Relaxed structures from a DFT study of HCHO adsorbed on hydroxylated monoclinic ZrO2(-111), with 4.5 bridging OH per nm²

They can include metastable forms and reference structures, such as a clean host or a free molecule. Learned potentials proposed many of the starting structures, and made any amorphous part.

A slab (CH14O79Zr36), relaxed in r2SCAN+rVV10 with the first 45 atoms held:
130
Lattice="11.9703 0 0 -4.9808 11.1149 0 0 0 27" pbc="T T F"
H 0.136 2.003 5.001
H 6.455 5.707 5.001
H 0.808 9.414 5
H 7.439 2.711 5.131
H 1.79 6.416 5.131
H -3.862 10.115 5.135
O -0.314 2.757 5.399
O 6.005 6.461 5.4
O 0.357 10.167 5.4
O 7.946 3.331 5.665
O 2.297 7.037 5.664
O -3.355 10.739 5.665
O 10.665 0.424 6.316
O 5.014 4.129 6.315
O -0.636 7.834 6.316
O 4.149 0.677 6.63
O 8.146 0.699 6.563
Zr 9.684 2.355 6.648
O -1.501 4.382 6.631
O 2.496 4.404 6.561
Zr 4.033 6.059 6.648
O -3.155 8.109 6.562
O 4.819 8.087 6.63
Zr -1.617 9.764 6.647
Zr 3.741 2.632 7.046
Zr -1.91 6.337 7.046
Zr 4.411 10.042 7.046
Zr 6.226 0.108 7.101
Zr 0.575 3.813 7.1
Zr 6.894 7.518 7.101
O 1.75 2.014 7.175
O 8.07 5.719 7.178
O 2.42 9.424 7.178
Zr 0.501 0.4 7.405
Zr 6.821 4.106 7.405
Zr 1.17 7.811 7.405
O 5.89 2.14 7.743
O 0.24 5.845 7.743
O 6.559 9.55 7.743
O -0.659 2.231 8.026
O 5.661 5.936 8.027
O 0.011 9.641 8.027
O 8.57 3.07 8.241
O 2.919 6.775 8.241
O -2.731 10.48 8.24
O 3.795 3.016 8.981
O -1.86 6.704 8.992
O 4.471 10.429 8.988
O 6.682 0.184 9.309
O 1.028 3.903 9.311
O 7.357 7.599 9.326
O 0.242 0.312 9.542
O 6.566 4.025 9.542
O 0.91 7.723 9.546
Zr 5.563 2.03 9.842
Zr -0.093 5.734 9.846
Zr 6.23 9.441 9.85
O 4.251 0.462 10.029
O -1.407 4.166 10.048
O 4.918 7.878 10.017
Zr -0.271 2.334 10.154
Zr 6.039 6.04 10.175
Zr 0.389 9.744 10.168
Zr 8.615 3.54 10.281
Zr 2.969 7.265 10.258
Zr -2.678 10.961 10.255
O 9.753 1.729 10.44
O 4.09 5.441 10.41
O -1.568 9.129 10.405
Zr 8.421 0.164 10.58
Zr 2.776 3.871 10.577
Zr -2.879 7.565 10.594
O 1.794 1.871 10.862
O 8.099 5.553 10.915
O 2.456 9.288 10.883
O 7.304 1.991 11.072
O 1.652 5.704 11.111
O -4.003 9.408 11.12
O 4.544 2.919 11.42
O -1.11 6.598 11.443
O 5.221 10.311 11.446
O -0.177 2.832 12.17
O 6.086 6.533 12.2
O 0.432 10.174 12.19
O 3.33 7.37 12.397
O -2.315 11.07 12.394
O 8.966 3.629 12.518
O 8.103 0.053 12.686
O 2.451 3.75 12.679
O -3.219 7.456 12.692
Zr 1.558 1.776 13.015
Zr 2.184 9.185 13.027
Zr 7.818 5.479 13.051
O 0.272 0.185 13.305
O 6.584 3.871 13.332
Zr 2.135 5.792 13.329
O 0.94 7.582 13.322
Zr -3.539 9.495 13.33
Zr 7.723 2.029 13.391
Zr 4.587 3.253 13.368
Zr -1.066 6.97 13.382
Zr 5.263 10.699 13.384
O 5.748 1.431 13.653
Zr -1.235 3.584 13.737
O 0.179 5.187 13.777
O 4.185 5.232 13.773
Zr 4.963 7.261 13.792
O -1.475 8.915 13.789
Zr -0.68 10.956 13.775
O 9.833 1.559 13.883
O 6.505 8.919 13.872
O 3.316 1.762 14.13
O 3.995 9.191 14.111
O -2.35 5.48 14.154
O 0.447 2.59 14.728
O 6.697 6.309 14.776
O 1.078 10.023 14.762
O 3.031 6.855 15.033
O -2.613 10.543 15.04
H 7.202 6.964 15.268
H 1.589 10.671 15.262
H 1.975 0.208 15.446
H 0.153 1.933 15.364
O 7.766 2.25 15.445
H 2.577 7.606 15.433
O 9.737 3.463 15.841
H 9.289 4.321 15.889
C 8.806 2.408 16.288
H 9.456 1.526 16.354
H 8.472 2.711 17.288

A slab (CH14O79Zr36), relaxed in r2SCAN+rVV10 with the first 45 atoms held:
130
Lattice="11.9703 0 0 -4.9808 11.1149 0 0 0 27" pbc="T T F"
H 0.136 2.003 5.001
H 6.455 5.707 5.001
H 0.808 9.414 5
H 7.439 2.711 5.131
H 1.79 6.416 5.131
H -3.862 10.115 5.135
O -0.314 2.757 5.399
O 6.005 6.461 5.4
O 0.357 10.167 5.4
O 7.946 3.331 5.665
O 2.297 7.037 5.664
O -3.355 10.739 5.665
O 10.665 0.424 6.316
O 5.014 4.129 6.315
O -0.636 7.834 6.316
O 4.149 0.677 6.63
O 8.146 0.699 6.563
Zr 9.684 2.355 6.648
O -1.501 4.382 6.631
O 2.496 4.404 6.561
Zr 4.033 6.059 6.648
O -3.155 8.109 6.562
O 4.819 8.087 6.63
Zr -1.617 9.764 6.647
Zr 3.741 2.632 7.046
Zr -1.91 6.337 7.046
Zr 4.411 10.042 7.046
Zr 6.226 0.108 7.101
Zr 0.575 3.813 7.1
Zr 6.894 7.518 7.101
O 1.75 2.014 7.175
O 8.07 5.719 7.178
O 2.42 9.424 7.178
Zr 0.501 0.4 7.405
Zr 6.821 4.106 7.405
Zr 1.17 7.811 7.405
O 5.89 2.14 7.743
O 0.24 5.845 7.743
O 6.559 9.55 7.743
O -0.659 2.231 8.026
O 5.661 5.936 8.027
O 0.011 9.641 8.027
O 8.57 3.07 8.241
O 2.919 6.775 8.241
O -2.731 10.48 8.24
O 3.798 3.009 8.989
O -1.851 6.719 8.986
O 4.465 10.426 8.992
O 6.692 0.197 9.325
O 1.037 3.899 9.315
O 7.35 7.609 9.319
O 0.242 0.318 9.545
O 6.561 4.016 9.546
O 0.912 7.725 9.546
Zr 5.566 2.027 9.845
Zr -0.087 5.735 9.843
Zr 6.219 9.449 9.861
O 4.249 0.464 10.01
O -1.405 4.17 10.006
O 4.912 7.872 10.015
Zr -0.282 2.339 10.165
Zr 6.036 6.046 10.165
Zr 0.391 9.753 10.171
Zr 8.62 3.559 10.256
Zr 2.968 7.259 10.262
Zr -2.679 10.965 10.257
O 9.744 1.733 10.422
O 4.089 5.428 10.415
O -1.555 9.136 10.418
Zr 8.443 0.152 10.608
Zr 2.776 3.862 10.586
Zr -2.877 7.571 10.577
O 1.779 1.873 10.884
O 8.094 5.585 10.873
O 2.446 9.283 10.892
O 7.308 1.994 11.123
O 1.65 5.695 11.113
O -3.993 9.408 11.104
O 4.543 2.879 11.444
O -1.11 6.582 11.44
O 5.206 10.293 11.462
O -0.207 2.859 12.186
O 6.087 6.521 12.192
O 0.44 10.243 12.198
O 8.984 3.688 12.389
O 3.339 7.356 12.396
O -2.302 11.075 12.391
O 8.086 0.042 12.719
O 2.444 3.748 12.694
O -3.205 7.459 12.678
Zr 1.526 1.771 13.015
Zr 7.837 5.496 13.015
Zr 2.194 9.186 13.027
O 0.265 0.181 13.227
Zr 7.76 2.091 13.315
O 6.589 3.884 13.274
Zr 2.118 5.785 13.328
O 0.936 7.582 13.266
Zr -3.55 9.493 13.312
Zr 4.598 3.256 13.382
Zr -1.053 6.973 13.375
Zr 5.263 10.674 13.453
O 9.831 1.558 13.725
Zr -1.353 3.573 13.743
O 4.187 5.214 13.796
Zr 4.969 7.245 13.782
O -1.468 8.925 13.794
O 6.51 8.867 13.8
Zr -0.688 10.946 13.786
O 5.84 1.491 13.875
O 0.19 5.188 13.868
O 3.315 1.76 14.123
O -2.333 5.48 14.116
O 3.983 9.15 14.122
O 0.349 2.546 14.799
O 6.711 6.273 14.767
O 1.053 9.971 14.77
O 2.994 6.828 15.037
O -2.67 10.542 15.023
O 8.667 3.129 15.051
H 0.866 3.208 15.272
H 7.22 6.915 15.272
H 1.563 10.623 15.262
H 1.847 0.175 15.415
H 8.21 3.882 15.444
H 2.541 7.585 15.426
O 5.901 10.962 15.75
H 10.131 1.69 16.108
C 10.828 0.886 16.381
H 11.462 1.012 17.274
